Relaxed crystal structures

YMgIn (P-62m), relaxed in r2SCAN+rVV10:
{"group": "P-62m", "cell": {"a": 7.491, "c": 4.655}, "sites": [["Y", "3f", 0.4343, 0, 0], ["Mg", "3g", 0.7589, 0, 0.5], ["In", "1a", 0, 0, 0], ["In", "2d", "1/3", "2/3", 0.5]]}

Pt5InP (P4/mmm), relaxed in r2SCAN+rVV10:
{"group": "P4/mmm", "cell": {"a": 3.953, "c": 7.001}, "sites": [["Pt", "1a", 0, 0, 0], ["Pt", "4i", 0, 0.5, 0.2975], ["In", "1c", 0.5, 0.5, 0], ["P", "1b", 0, 0, 0.5]]}

Ti2Ni2In (P42/mnm), relaxed in r2SCAN+rVV10:
{"group": "P4_2/mnm", "cell": {"a": 6.865, "c": 6.19}, "sites": [["Ti", "4f", 0.1512, 0.1512, 0], ["Ti", "4g", 0.3234, 0.6766, 0], ["Ni", "8j", 0.3731, 0.3731, 0.2172], ["In", "4d", 0, 0.5, 0.25]]}

ScAg2In (Fm-3m), relaxed in r2SCAN+rVV10:
{"group": "Fm-3m", "cell": {"a": 6.709}, "sites": [["Sc", "4a", 0, 0, 0], ["Ag", "8c", 0.25, 0.25, 0.25], ["In", "4b", 0.5, 0.5, 0.5]]}

LuCu2In (Fm-3m), relaxed in r2SCAN+rVV10:
{"group": "Fm-3m", "cell": {"a": 6.469}, "sites": [["Lu", "4a", 0, 0, 0], ["Cu", "8c", 0.25, 0.25, 0.25], ["In", "4b", 0.5, 0.5, 0.5]]}

Sc2Cu2In (P4/mbm), relaxed in r2SCAN+rVV10:
{"group": "P4/mbm", "cell": {"a": 7.204, "c": 3.406}, "sites": [["Sc", "4g", 0.168, 0.668, 0], ["Cu", "4h", 0.3768, 0.8768, 0.5], ["In", "2b", 0, 0, 0.5]]}

Lu2Cu2In (P4/mbm), relaxed in r2SCAN+rVV10:
{"group": "P4/mbm", "cell": {"a": 7.325, "c": 3.634}, "sites": [["Lu", "4g", 0.1707, 0.6707, 0], ["Cu", "4h", 0.3784, 0.8784, 0.5], ["In", "2b", 0, 0, 0.5]]}

Y2Ni2In (P4/mbm), relaxed in r2SCAN+rVV10:
{"group": "P4/mbm", "cell": {"a": 7.349, "c": 3.638}, "sites": [["Y", "4g", 0.1779, 0.6779, 0], ["Ni", "4h", 0.3832, 0.8832, 0.5], ["In", "2b", 0, 0, 0.5]]}
